Relaxed point defects in LiVO2 (P63/mmc)

Each is one defect in a periodic cell, named by the atoms that it adds and removes. Nearby atoms may have rearranged, and its site needn't be the most stable one. Unless it was free, the lattice is the bulk crystal's, which may come from another functional.

One V vacancy (Li26O52V25, charge +1), loosely relaxed in r2SCAN:
103
Lattice="9.5084 -2.3527 0 6.7917 7.0582 0 0 0 10.0786" pbc="T T T"
Li 9.507 -2.289 0.1
Li 8.208 -0.034 0.097
Li 10.806 -0.035 0.097
O 8.03 -1.648 1.295
O 1.492 0.717 1.288
O 12.169 0.743 1.327
O 4.13 0.776 1.307
O 6.85 0.76 1.325
O 9.502 0.939 1.286
O 5.43 3.132 1.3
O 13.552 3.09 1.307
O 8.129 3.184 1.307
O 10.865 3.158 1.304
O 6.781 5.544 1.321
O 9.522 5.484 1.305
O 12.209 5.476 1.305
V 6.801 -0.869 2.52
V 4.092 -0.792 2.517
V 2.731 1.475 2.519
V 5.483 1.558 2.517
V 8.216 1.625 2.52
V 10.785 1.61 2.517
V 4.044 3.88 2.518
V 9.502 3.942 2.518
V 12.213 3.908 2.518
V 14.861 3.945 2.515
V 6.77 3.964 2.517
V 8.21 6.319 2.516
O 8.03 -1.649 3.741
O 1.493 0.718 3.748
O 12.169 0.743 3.709
O 4.13 0.776 3.729
O 6.85 0.76 3.712
O 5.431 3.132 3.735
O 13.551 3.089 3.729
O 8.129 3.183 3.728
O 10.865 3.158 3.732
O 6.781 5.543 3.713
O 9.523 5.483 3.731
O 12.21 5.477 3.73
O 9.501 0.937 3.75
Li 9.506 -2.288 4.937
Li 8.21 -0.036 4.939
Li 10.805 -0.034 4.938
Li 5.47 -0.004 5.045
Li 4.061 2.347 5.042
Li 6.8 2.343 5.043
Li 12.204 2.322 5.044
Li 5.435 4.715 5.041
Li 8.133 4.738 5.044
Li 2.732 0.001 5.058
Li 9.499 2.366 5.06
Li 10.866 4.707 5.055
Li 13.581 4.69 5.055
O 4.08 -0.785 6.336
O 6.793 -0.787 6.341
O 9.507 -0.786 6.335
O 2.718 1.568 6.34
O 5.435 1.566 6.335
O 8.146 1.569 6.341
O 10.863 1.566 6.34
O 4.072 3.916 6.334
O 6.79 3.921 6.335
O 9.503 3.924 6.336
O 12.222 3.916 6.336
O 14.941 3.917 6.339
O 8.149 6.275 6.34
V 8.152 -1.571 7.557
V 1.359 0.785 7.557
V 4.077 0.784 7.558
V 6.795 0.779 7.557
V 9.505 0.781 7.557
V 12.219 0.779 7.557
V 5.433 3.135 7.557
V 8.148 3.136 7.558
V 10.863 3.134 7.557
V 13.583 3.132 7.556
V 6.791 5.492 7.557
V 9.508 5.492 7.557
V 12.228 5.487 7.558
O 4.079 -0.785 8.778
O 6.793 -0.787 8.774
O 9.507 -0.786 8.779
O 2.718 1.569 8.775
O 5.435 1.567 8.781
O 8.146 1.569 8.775
O 10.863 1.566 8.773
O 4.071 3.918 8.779
O 6.789 3.923 8.78
O 9.505 3.926 8.778
O 12.223 3.914 8.777
O 14.94 3.917 8.774
O 8.149 6.275 8.773
Li 2.733 0.001 10.055
Li 5.47 -0.004 10.07
Li 4.061 2.346 10.072
Li 6.8 2.342 10.073
Li 12.204 2.321 10.068
Li 9.498 2.366 10.055
Li 5.435 4.715 10.072
Li 8.133 4.736 10.069
Li 10.868 4.707 10.06
Li 13.58 4.691 10.06

One V vacancy (Li26O52V25, charge -3, atomic moments summing to 1.8 μB), loosely relaxed in r2SCAN:
103
Lattice="9.5084 -2.3527 0 6.7917 7.0582 0 0 0 10.0786" pbc="T T T"
Li 2.725 0.006 0.036
Li 5.473 -0.007 0.038
Li 4.055 2.344 0.038
Li 6.808 2.336 0.041
Li 12.197 2.322 0.039
Li 9.498 2.355 0.038
Li 5.436 4.726 0.039
Li 8.136 4.741 0.038
Li 10.866 4.706 0.028
Li 13.579 4.692 0.033
Li 9.506 -2.268 0.177
Li 8.223 -0.052 0.18
Li 10.786 -0.047 0.193
O 8.05 -1.64 1.258
O 1.451 0.717 1.26
O 4.124 0.774 1.273
O 6.827 0.774 1.299
O 12.21 0.768 1.286
O 9.489 0.891 1.269
O 5.435 3.138 1.281
O 13.552 3.105 1.283
O 8.134 3.179 1.283
O 10.859 3.161 1.275
O 6.786 5.523 1.299
O 9.527 5.482 1.282
O 12.21 5.478 1.279
V 4.092 -0.788 2.518
V 6.807 -0.846 2.518
V 2.728 1.524 2.517
V 5.461 1.565 2.518
V 8.215 1.602 2.518
V 10.826 1.579 2.518
V 4.06 3.903 2.518
V 6.778 3.948 2.518
V 9.503 3.937 2.518
V 12.207 3.911 2.518
V 14.885 3.947 2.518
V 8.198 6.322 2.518
O 6.827 0.774 3.736
O 12.211 0.768 3.75
O 6.786 5.523 3.737
O 8.05 -1.64 3.777
O 1.451 0.717 3.776
O 4.124 0.774 3.762
O 9.489 0.891 3.767
O 5.435 3.138 3.755
O 13.552 3.105 3.753
O 8.134 3.179 3.752
O 10.859 3.161 3.761
O 9.527 5.482 3.753
O 12.21 5.478 3.757
Li 10.786 -0.048 4.843
Li 9.506 -2.268 4.859
Li 8.224 -0.053 4.854
Li 2.726 0.006 5
Li 5.474 -0.007 4.997
Li 4.055 2.344 4.997
Li 6.808 2.336 4.995
Li 12.197 2.323 4.997
Li 9.499 2.355 4.998
Li 5.436 4.725 4.996
Li 8.136 4.741 4.998
Li 10.866 4.707 5.008
Li 13.579 4.692 5.003
O 4.077 -0.783 6.334
O 6.79 -0.788 6.342
O 9.508 -0.786 6.337
O 2.719 1.569 6.341
O 5.437 1.567 6.334
O 8.147 1.571 6.34
O 10.864 1.569 6.339
O 4.072 3.918 6.334
O 6.79 3.922 6.333
O 9.506 3.925 6.336
O 12.221 3.918 6.335
O 14.938 3.915 6.342
O 8.15 6.273 6.341
V 8.151 -1.572 7.557
V 1.358 0.783 7.557
V 4.075 0.783 7.557
V 6.797 0.778 7.557
V 9.507 0.78 7.557
V 12.216 0.779 7.557
V 5.432 3.134 7.557
V 8.149 3.135 7.557
V 10.864 3.131 7.557
V 13.579 3.132 7.557
V 6.791 5.492 7.557
V 9.507 5.492 7.557
V 12.225 5.487 7.557
O 4.077 -0.783 8.78
O 6.79 -0.788 8.773
O 9.508 -0.786 8.777
O 2.719 1.569 8.773
O 5.437 1.567 8.78
O 8.148 1.571 8.774
O 10.863 1.568 8.775
O 4.072 3.918 8.78
O 6.79 3.922 8.781
O 9.505 3.925 8.778
O 12.221 3.918 8.779
O 14.938 3.915 8.772
O 8.15 6.272 8.773

One V vacancy (Li26O52V25, charge -5), relaxed in r2SCAN:
103
Lattice="9.5084 -2.3527 0 6.7917 7.0582 0 0 0 10.0786" pbc="T T T"
Li 2.716 0.006 0.05
Li 5.461 -0.009 0.044
Li 4.053 2.342 0.042
Li 6.807 2.339 0.042
Li 9.504 2.348 0.048
Li 12.203 2.328 0.044
Li 5.435 4.727 0.043
Li 8.14 4.733 0.044
Li 10.865 4.705 0.037
Li 13.587 4.7 0.049
Li 9.507 -2.262 0.197
Li 8.226 -0.047 0.192
Li 10.785 -0.047 0.198
O 8.058 -1.625 1.256
O 1.448 0.733 1.256
O 4.105 0.778 1.276
O 6.801 0.783 1.279
O 12.221 0.775 1.278
O 9.505 0.886 1.256
O 5.433 3.136 1.275
O 13.562 3.112 1.275
O 8.139 3.165 1.274
O 10.866 3.151 1.274
O 6.786 5.497 1.278
O 9.521 5.48 1.275
O 12.21 5.48 1.273
V 4.084 -0.787 2.518
V 6.821 -0.809 2.517
V 2.692 1.546 2.518
V 5.449 1.562 2.518
V 8.183 1.558 2.517
V 10.832 1.551 2.518
V 4.063 3.911 2.517
V 6.788 3.937 2.518
V 9.505 3.931 2.518
V 12.216 3.915 2.518
V 14.932 3.954 2.518
V 8.153 6.313 2.518
O 8.059 -1.624 3.78
O 1.449 0.733 3.781
O 4.105 0.777 3.76
O 6.801 0.783 3.756
O 12.221 0.775 3.757
O 9.505 0.886 3.78
O 5.433 3.136 3.761
O 13.563 3.112 3.761
O 8.138 3.164 3.761
O 10.866 3.151 3.762
O 6.786 5.497 3.757
O 9.521 5.479 3.761
O 12.21 5.48 3.762
Li 9.507 -2.261 4.841
Li 8.229 -0.048 4.841
Li 10.786 -0.048 4.838
Li 2.716 0.005 4.986
Li 5.461 -0.009 4.991
Li 4.054 2.342 4.994
Li 6.807 2.339 4.993
Li 9.505 2.346 4.987
Li 12.203 2.328 4.991
Li 5.435 4.726 4.993
Li 8.14 4.733 4.992
Li 10.866 4.704 4.999
Li 13.587 4.7 4.987
O 4.076 -0.785 6.331
O 6.788 -0.785 6.338
O 9.507 -0.785 6.334
O 2.72 1.567 6.339
O 5.435 1.567 6.332
O 8.148 1.571 6.339
O 10.867 1.57 6.338
O 4.073 3.918 6.332
O 6.79 3.922 6.332
O 9.507 3.923 6.332
O 12.223 3.919 6.332
O 14.939 3.917 6.339
O 8.151 6.271 6.339
V 8.151 -1.571 7.557
V 1.357 0.783 7.557
V 4.076 0.781 7.557
V 6.797 0.779 7.557
V 9.509 0.78 7.557
V 12.22 0.779 7.557
V 5.434 3.135 7.557
V 8.151 3.136 7.557
V 10.866 3.134 7.557
V 13.583 3.134 7.557
V 6.792 5.492 7.557
V 9.508 5.489 7.558
V 12.226 5.487 7.557
O 4.076 -0.786 8.783
O 6.788 -0.786 8.776
O 9.508 -0.785 8.779
O 2.72 1.567 8.776
O 5.435 1.567 8.782
O 8.148 1.571 8.775
O 10.867 1.569 8.776
O 4.073 3.918 8.782
O 6.79 3.922 8.782
O 9.507 3.922 8.783
O 12.223 3.919 8.782
O 14.939 3.917 8.775
O 8.151 6.271 8.775

One V vacancy (Li26O52V25, charge -2, atomic moments summing to 0.9 μB), loosely relaxed in r2SCAN:
103
Lattice="9.5084 -2.3527 0 6.7917 7.0582 0 0 0 10.0786" pbc="T T T"
Li 2.726 0.004 0.015
Li 5.47 -0.006 0.022
Li 4.056 2.345 0.022
Li 6.807 2.338 0.022
Li 12.2 2.321 0.022
Li 9.499 2.358 0.016
Li 5.436 4.725 0.022
Li 8.134 4.739 0.02
Li 10.867 4.705 0.014
Li 13.58 4.693 0.015
Li 9.51 -2.271 0.157
Li 8.22 -0.044 0.156
Li 10.793 -0.044 0.158
O 8.047 -1.637 1.271
O 1.471 0.724 1.269
O 4.117 0.775 1.292
O 6.826 0.772 1.304
O 12.197 0.755 1.303
O 9.505 0.904 1.269
O 5.435 3.137 1.286
O 13.55 3.104 1.29
O 8.135 3.178 1.291
O 10.859 3.156 1.291
O 6.785 5.525 1.305
O 9.524 5.484 1.29
O 12.211 5.477 1.289
V 4.091 -0.792 2.518
V 6.81 -0.84 2.518
V 2.715 1.51 2.518
V 5.462 1.566 2.518
V 8.2 1.594 2.518
V 10.808 1.577 2.518
V 4.056 3.899 2.517
V 6.781 3.947 2.518
V 9.502 3.941 2.518
V 12.208 3.911 2.518
V 14.891 3.951 2.518
V 8.19 6.315 2.518
O 4.117 0.774 3.743
O 6.826 0.772 3.732
O 12.197 0.755 3.732
O 5.434 3.137 3.749
O 13.55 3.104 3.746
O 8.135 3.177 3.744
O 10.859 3.156 3.745
O 6.785 5.524 3.731
O 9.525 5.483 3.745
O 12.211 5.476 3.746
O 8.046 -1.637 3.765
O 1.471 0.723 3.767
O 9.505 0.903 3.766
Li 9.51 -2.271 4.879
Li 8.221 -0.045 4.878
Li 10.793 -0.045 4.877
Li 2.727 0.004 5.021
Li 5.47 -0.006 5.014
Li 4.056 2.345 5.014
Li 6.807 2.338 5.014
Li 12.2 2.321 5.013
Li 9.499 2.358 5.02
Li 5.436 4.724 5.014
Li 8.135 4.739 5.015
Li 10.867 4.705 5.022
Li 13.58 4.693 5.02
O 4.076 -0.785 6.332
O 6.788 -0.786 6.34
O 9.508 -0.786 6.336
O 2.72 1.568 6.339
O 5.436 1.567 6.332
O 8.148 1.571 6.34
O 10.866 1.569 6.339
O 4.073 3.918 6.332
O 6.79 3.922 6.332
O 9.506 3.924 6.333
O 12.222 3.918 6.333
O 14.939 3.917 6.34
O 8.15 6.273 6.339
V 8.149 -1.571 7.557
V 1.359 0.783 7.557
V 4.077 0.782 7.557
V 6.796 0.78 7.557
V 9.507 0.781 7.557
V 12.22 0.778 7.557
V 5.433 3.134 7.557
V 8.148 3.137 7.557
V 10.863 3.134 7.557
V 13.58 3.132 7.557
V 6.791 5.491 7.557
V 9.507 5.49 7.557
V 12.224 5.486 7.557
O 4.076 -0.785 8.783
O 6.789 -0.786 8.775
O 9.508 -0.786 8.778
O 2.72 1.568 8.775
O 5.436 1.567 8.783
O 8.148 1.571 8.774
O 10.866 1.569 8.775
O 4.073 3.918 8.782
O 6.79 3.922 8.782
O 9.505 3.924 8.781
O 12.221 3.917 8.781
O 14.939 3.917 8.774
O 8.15 6.272 8.775

One V vacancy (Li26O52V25, charge -4, atomic moments summing to 0.9 μB), relaxed in r2SCAN:
103
Lattice="9.5084 -2.3527 0 6.7917 7.0582 0 0 0 10.0786" pbc="T T T"
Li 2.72 0.005 0.045
Li 5.465 -0.008 0.043
Li 4.055 2.343 0.042
Li 6.807 2.338 0.042
Li 12.202 2.326 0.043
Li 9.502 2.352 0.043
Li 5.435 4.725 0.042
Li 8.137 4.736 0.042
Li 10.866 4.704 0.035
Li 13.583 4.696 0.043
Li 9.508 -2.264 0.196
Li 8.226 -0.047 0.195
Li 10.789 -0.046 0.197
O 8.054 -1.628 1.264
O 1.452 0.731 1.263
O 4.108 0.777 1.277
O 6.809 0.78 1.282
O 12.218 0.772 1.281
O 9.505 0.891 1.264
O 5.434 3.135 1.276
O 13.561 3.11 1.276
O 8.138 3.168 1.277
O 10.865 3.152 1.275
O 6.786 5.503 1.281
O 9.522 5.479 1.277
O 12.209 5.478 1.274
V 4.086 -0.788 2.518
V 6.815 -0.819 2.518
V 2.698 1.54 2.518
V 5.454 1.561 2.517
V 8.188 1.57 2.518
V 10.829 1.557 2.518
V 4.061 3.908 2.518
V 6.787 3.939 2.518
V 9.504 3.932 2.518
V 12.214 3.913 2.518
V 14.921 3.952 2.518
V 8.162 6.313 2.518
O 8.054 -1.628 3.771
O 1.453 0.731 3.772
O 4.108 0.777 3.758
O 6.809 0.78 3.753
O 12.218 0.772 3.755
O 9.505 0.891 3.772
O 5.434 3.135 3.759
O 13.561 3.11 3.76
O 8.137 3.168 3.759
O 10.865 3.152 3.761
O 6.786 5.503 3.754
O 9.522 5.479 3.759
O 12.209 5.478 3.761
Li 9.508 -2.264 4.84
Li 8.227 -0.047 4.84
Li 10.789 -0.046 4.838
Li 2.72 0.005 4.99
Li 5.465 -0.007 4.993
Li 4.055 2.343 4.993
Li 6.808 2.338 4.994
Li 12.202 2.326 4.993
Li 9.502 2.352 4.992
Li 5.435 4.724 4.994
Li 8.137 4.736 4.993
Li 10.866 4.704 5.001
Li 13.584 4.696 4.992
O 4.075 -0.785 6.335
O 6.788 -0.785 6.341
O 9.508 -0.785 6.337
O 2.72 1.567 6.341
O 5.435 1.567 6.335
O 8.148 1.571 6.342
O 10.867 1.57 6.342
O 4.073 3.918 6.336
O 6.79 3.922 6.335
O 9.506 3.923 6.335
O 12.222 3.919 6.335
O 14.938 3.918 6.342
O 8.15 6.272 6.342
V 8.15 -1.57 7.557
V 1.358 0.783 7.557
V 4.076 0.781 7.557
V 6.797 0.779 7.557
V 9.508 0.78 7.557
V 12.22 0.777 7.557
V 5.433 3.135 7.557
V 8.15 3.136 7.557
V 10.864 3.134 7.557
V 13.582 3.133 7.557
V 6.791 5.493 7.557
V 9.508 5.489 7.557
V 12.225 5.487 7.557
O 4.076 -0.786 8.78
O 6.788 -0.786 8.773
O 9.508 -0.785 8.777
O 2.72 1.567 8.773
O 5.435 1.567 8.779
O 8.148 1.571 8.772
O 10.867 1.569 8.772
O 4.073 3.918 8.778
O 6.79 3.922 8.779
O 9.506 3.922 8.779
O 12.222 3.919 8.779
O 14.938 3.917 8.772
O 8.15 6.271 8.773

One O vacancy (Li26O51V26, charge -2, atomic moments summing to 1.9 μB), loosely relaxed in r2SCAN:
103
Lattice="9.5084 -2.3527 0 6.7917 7.0582 0 0 0 10.0786" pbc="T T T"
O 8.151 -1.569 1.299
O 1.356 0.784 1.299
O 4.072 0.783 1.298
O 6.789 0.782 1.302
O 9.507 0.782 1.299
O 12.224 0.785 1.301
O 5.432 3.136 1.299
O 8.15 3.133 1.298
O 10.866 3.136 1.298
O 13.584 3.137 1.298
O 6.792 5.488 1.301
O 9.508 5.489 1.298
O 12.225 5.488 1.298
V 4.074 -0.783 2.517
V 6.793 -0.785 2.519
V 9.508 -0.783 2.52
V 2.713 1.57 2.518
V 5.43 1.568 2.517
V 8.149 1.567 2.518
V 10.864 1.568 2.519
V 4.074 3.923 2.518
V 6.792 3.92 2.517
V 9.507 3.922 2.517
V 12.225 3.921 2.518
V 14.943 3.923 2.518
V 8.15 6.275 2.518
O 8.156 -1.567 3.748
O 1.352 0.786 3.747
O 4.071 0.783 3.737
O 6.788 0.782 3.737
O 9.507 0.777 3.747
O 12.224 0.785 3.738
O 5.432 3.135 3.735
O 8.15 3.133 3.737
O 10.865 3.136 3.738
O 13.583 3.137 3.738
O 6.792 5.485 3.736
O 9.508 5.488 3.738
O 12.224 5.488 3.738
Li 2.708 0 5.07
Li 5.426 -0.005 5.068
Li 8.098 0.023 5.073
Li 10.915 0.028 5.073
Li 9.505 2.343 5.068
Li 4.074 2.35 5.066
Li 6.789 2.351 5.064
Li 12.222 2.357 5.069
Li 5.43 4.701 5.064
Li 8.152 4.7 5.066
Li 10.866 4.704 5.064
Li 13.589 4.708 5.071
Li 6.79 7.001 5.071
O 4.074 -0.787 6.316
O 6.795 -0.79 6.306
O 2.706 1.564 6.307
O 5.425 1.57 6.306
O 8.153 1.561 6.304
O 10.857 1.563 6.308
O 4.079 3.924 6.306
O 6.791 3.912 6.306
O 9.506 3.922 6.317
O 12.221 3.919 6.317
O 14.942 3.928 6.306
O 8.148 6.28 6.305
V 5.433 3.135 7.549
V 8.132 -1.58 7.566
V 1.376 0.767 7.57
V 4.074 0.779 7.556
V 6.779 0.787 7.552
V 9.502 0.81 7.571
V 12.232 0.79 7.551
V 8.152 3.137 7.556
V 10.863 3.139 7.558
V 13.579 3.136 7.556
V 6.792 5.475 7.551
V 9.511 5.486 7.558
V 12.22 5.485 7.558
O 4.072 -0.785 8.794
O 6.768 -0.768 8.809
O 9.509 -0.784 8.78
O 2.737 1.586 8.805
O 5.424 1.574 8.792
O 8.121 1.58 8.808
O 10.893 1.579 8.809
O 4.083 3.923 8.792
O 6.788 3.91 8.792
O 9.508 3.919 8.795
O 12.224 3.922 8.794
O 14.944 3.893 8.807
O 8.146 6.243 8.808
Li 0.001 -0.001 10.029
Li 2.708 0.003 10.035
Li 5.432 0.002 10.047
Li 8.15 0.001 10.03
Li 10.865 0.001 10.033
Li 6.787 2.347 10.047
Li 9.506 2.342 10.036
Li 4.071 2.357 10.048
Li 12.229 2.352 10.047
Li 5.437 4.705 10.046
Li 8.145 4.7 10.046
Li 10.866 4.704 10.048
Li 13.59 4.709 10.037

One O vacancy (Li26O51V26, charge -1, atomic moments summing to 0.9 μB), loosely relaxed in r2SCAN:
103
Lattice="9.5084 -2.3527 0 6.7917 7.0582 0 0 0 10.0786" pbc="T T T"
O 8.151 -1.57 1.301
O 1.357 0.782 1.299
O 4.073 0.783 1.295
O 6.791 0.782 1.299
O 9.508 0.781 1.298
O 12.225 0.785 1.296
O 5.433 3.138 1.295
O 8.151 3.132 1.296
O 10.865 3.134 1.296
O 13.582 3.136 1.296
O 6.791 5.486 1.3
O 9.508 5.487 1.296
O 12.224 5.487 1.298
V 4.072 -0.783 2.517
V 6.791 -0.785 2.519
V 9.509 -0.783 2.52
V 2.715 1.57 2.517
V 5.43 1.571 2.515
V 8.149 1.567 2.519
V 10.866 1.568 2.519
V 4.075 3.924 2.516
V 6.793 3.919 2.517
V 9.507 3.921 2.518
V 12.223 3.921 2.518
V 14.941 3.92 2.52
V 8.15 6.273 2.519
O 4.071 0.785 3.738
O 6.784 0.785 3.737
O 12.229 0.787 3.738
O 5.432 3.138 3.737
O 8.149 3.134 3.74
O 10.865 3.135 3.741
O 13.582 3.136 3.741
O 6.791 5.482 3.74
O 9.507 5.488 3.741
O 12.223 5.488 3.74
O 8.155 -1.567 3.753
O 1.353 0.786 3.75
O 9.508 0.776 3.751
Li 8.081 0.025 5.045
Li 10.932 0.032 5.046
Li 6.786 6.992 5.046
Li 2.712 0.002 5.06
Li 5.421 -0.002 5.057
Li 9.505 2.346 5.056
Li 4.083 2.354 5.056
Li 6.79 2.355 5.054
Li 12.222 2.356 5.061
Li 5.427 4.705 5.062
Li 8.152 4.706 5.06
Li 10.866 4.704 5.056
Li 13.584 4.709 5.064
O 4.072 -0.785 6.322
O 6.788 -0.782 6.316
O 8.163 1.545 6.312
O 10.852 1.545 6.319
O 2.714 1.576 6.313
O 5.435 1.569 6.316
O 4.077 3.925 6.321
O 6.792 3.916 6.314
O 9.503 3.924 6.321
O 12.217 3.917 6.325
O 14.943 3.951 6.325
O 8.142 6.312 6.321
V 6.794 0.784 7.549
V 12.225 0.783 7.55
V 5.435 3.133 7.55
V 8.11 -1.554 7.583
V 1.402 0.799 7.586
V 4.08 0.78 7.555
V 9.498 0.773 7.556
V 8.155 3.134 7.551
V 10.857 3.135 7.555
V 13.578 3.139 7.558
V 6.793 5.482 7.554
V 9.508 5.492 7.559
V 12.216 5.483 7.557
O 4.07 -0.785 8.788
O 6.765 -0.77 8.806
O 9.51 -0.792 8.778
O 2.741 1.583 8.802
O 5.436 1.571 8.781
O 8.141 1.565 8.791
O 10.87 1.562 8.788
O 4.077 3.919 8.78
O 6.792 3.909 8.781
O 9.505 3.917 8.784
O 12.218 3.916 8.787
O 14.945 3.898 8.801
O 8.144 6.251 8.799
Li 2.709 -0.002 10.048
Li 8.152 -0.001 10.046
Li 9.505 2.342 10.047
Li 6.794 7.053 10.044
Li 5.43 0.002 10.057
Li 10.864 -0.003 10.05
Li 6.794 2.345 10.053
Li 12.223 2.348 10.053
Li 4.079 2.356 10.057
Li 5.435 4.705 10.052
Li 8.145 4.701 10.053
Li 10.864 4.702 10.056
Li 13.585 4.705 10.052

One interstitial V atom (Li26O52V27, charge +1), loosely relaxed in r2SCAN:
105
Lattice="9.5084 -2.3527 0 6.7917 7.0582 0 0 0 10.0786" pbc="T T T"
Li 2.797 -0.02 0.002
Li 5.53 -0.048 0.024
Li 10.895 0.034 0.013
Li 4.09 2.324 0.021
Li 12.211 2.309 0.025
Li 6.769 2.389 0.015
Li 9.536 2.385 0.018
Li 5.399 4.667 0.012
Li 8.186 4.671 0
Li 10.839 4.701 0.009
O 7.561 -1.224 0.71
V 8.974 -2.036 1.094
O 4.08 0.781 1.331
O 12.233 0.775 1.334
O 8.157 3.145 1.322
O 10.875 3.122 1.319
O 5.435 3.152 1.34
O 9.497 5.49 1.338
O 12.134 5.464 1.35
O 9.518 0.739 1.38
O 1.339 0.765 1.351
O 6.773 0.879 1.354
O 13.624 3.15 1.382
O 6.795 5.523 1.35
V 6.795 -0.784 2.506
V 9.519 3.914 2.55
V 4.072 -0.791 2.559
V 2.75 1.572 2.574
V 5.439 1.58 2.557
V 8.157 1.582 2.559
V 10.882 1.573 2.566
V 4.073 3.908 2.571
V 6.802 3.899 2.576
V 12.22 3.916 2.559
V 8.203 6.246 2.62
V 9.598 -0.742 2.771
V 14.948 3.828 2.766
O 4.101 0.78 3.774
O 6.804 0.781 3.759
O 12.236 0.774 3.786
O 9.508 0.868 3.835
O 5.44 3.126 3.788
O 8.159 3.132 3.773
O 10.868 3.138 3.766
O 13.507 3.098 3.839
O 9.547 5.461 3.796
O 12.238 5.484 3.758
O 8.15 -1.569 3.858
O 1.439 0.751 3.858
O 6.856 5.44 3.859
Li 5.449 -0.005 5.029
Li 10.891 4.688 5.048
Li 2.758 -0.014 5.074
Li 8.138 0.009 5.063
Li 10.904 0.014 5.096
Li 4.091 2.346 5.067
Li 6.805 2.342 5.054
Li 12.216 2.34 5.073
Li 9.516 2.362 5.066
Li 5.431 4.665 5.095
Li 8.182 4.68 5.072
Li 13.57 4.711 5.062
Li 6.818 7.041 5.108
O 4.088 -0.789 6.316
O 6.786 -0.78 6.283
O 9.528 -0.782 6.318
O 2.747 1.573 6.337
O 5.435 1.573 6.333
O 8.16 1.575 6.329
O 10.882 1.559 6.347
O 6.798 3.895 6.332
O 9.523 3.901 6.329
O 12.224 3.901 6.329
O 14.944 3.901 6.319
O 8.181 6.255 6.317
O 4.079 3.905 6.353
V 8.135 -1.562 7.504
V 1.4 0.783 7.516
V 6.791 0.786 7.521
V 9.519 0.783 7.545
V 13.582 3.119 7.548
V 6.807 5.451 7.514
V 9.548 5.464 7.53
V 12.227 5.483 7.515
V 4.093 0.776 7.559
V 12.238 0.772 7.575
V 5.441 3.125 7.569
V 8.158 3.132 7.554
V 10.873 3.119 7.557
O 6.763 -0.77 8.653
O 8.249 6.216 8.733
O 4.102 -0.801 8.766
O 9.519 -0.771 8.759
O 2.724 1.549 8.788
O 5.45 1.556 8.784
O 8.154 1.587 8.762
O 10.866 1.558 8.793
O 4.079 3.916 8.798
O 6.803 3.925 8.783
O 9.523 3.91 8.776
O 12.211 3.904 8.762
O 14.93 3.902 8.758
Li 6.912 6.984 9.327
Li 8.171 0.257 10.006
Li 13.372 4.568 10.006

One interstitial V atom (Li26O52V27, charge +3, atomic moments summing to 1.9 μB), loosely relaxed in r2SCAN:
105
Lattice="9.5084 -2.3527 0 6.7917 7.0582 0 0 0 10.0786" pbc="T T T"
Li 2.8 -0.14 0.012
Li 8.04 -0.092 0.007
Li 5.482 0.029 0.011
Li 5.382 4.643 -0.001
Li 13.683 4.651 0.013
Li 6.741 6.98 0.017
Li 9.578 3.942 0.375
O 8.181 -1.612 1.315
O 1.39 0.722 1.302
O 4.103 0.736 1.31
O 9.544 0.707 1.272
O 12.251 0.724 1.268
O 6.825 0.751 1.307
O 5.472 3.098 1.301
O 8.215 3.112 1.299
O 10.882 3.109 1.318
O 13.606 3.098 1.306
O 9.544 5.434 1.336
O 6.804 5.453 1.32
O 12.279 5.462 1.326
V 4.115 -0.822 2.549
V 6.826 -0.82 2.54
V 5.465 1.528 2.528
V 8.171 1.529 2.531
V 10.897 1.531 2.542
V 4.116 3.881 2.523
V 6.821 3.88 2.532
V 12.26 3.885 2.542
V 14.962 3.878 2.538
V 9.526 -0.845 2.557
V 2.762 1.51 2.553
V 9.543 3.882 2.618
V 8.175 6.216 2.552
O 6.823 0.746 3.744
O 9.536 0.738 3.741
O 12.259 0.737 3.735
O 5.46 3.094 3.737
O 13.611 3.087 3.745
O 8.175 -1.616 3.758
O 1.388 0.734 3.753
O 4.113 0.743 3.754
O 8.166 3.084 3.763
O 10.911 3.084 3.772
O 6.814 5.442 3.752
O 12.261 5.449 3.757
O 9.54 5.459 3.78
Li 5.462 -0.045 5.044
Li 8.17 -0.048 5.042
Li 10.895 -0.049 5.043
Li 4.105 2.307 5.04
Li 6.812 2.307 5.038
Li 9.532 2.301 5.049
Li 12.258 2.306 5.042
Li 5.457 4.657 5.037
Li 13.611 4.657 5.045
Li 6.813 7.009 5.048
Li 2.746 -0.045 5.052
Li 8.167 4.662 5.053
Li 10.902 4.664 5.057
O 4.097 -0.829 6.339
O 6.816 -0.834 6.336
O 9.528 -0.838 6.345
O 2.742 1.519 6.346
O 5.453 1.518 6.333
O 8.163 1.516 6.322
O 10.89 1.52 6.332
O 4.102 3.876 6.328
O 6.807 3.874 6.328
O 9.529 3.874 6.326
O 12.253 3.873 6.333
O 14.965 3.877 6.339
O 8.171 6.229 6.34
V 1.379 0.726 7.549
V 6.809 0.73 7.545
V 9.514 0.74 7.522
V 12.262 0.747 7.528
V 5.452 3.087 7.545
V 8.16 3.083 7.532
V 10.894 3.095 7.535
V 13.612 3.087 7.549
V 6.808 5.438 7.543
V 9.528 5.438 7.543
V 12.249 5.441 7.541
V 8.158 -1.621 7.557
V 4.114 0.734 7.553
O 9.522 3.862 8.737
O 4.103 -0.829 8.773
O 6.801 -0.84 8.776
O 9.529 -0.816 8.816
O 2.75 1.532 8.808
O 5.462 1.52 8.771
O 8.155 1.507 8.76
O 10.883 1.515 8.791
O 4.092 3.871 8.771
O 6.799 3.868 8.763
O 12.258 3.872 8.767
O 14.966 3.868 8.78
O 8.169 6.23 8.779
Li 9.414 2.034 9.997
Li 7.822 4.818 9.994
Li 11.287 4.868 9.994
V 10.915 -0.081 10.077
Li 4.212 2.311 10.076
Li 6.808 2.321 10.07
Li 12.287 2.386 10.072
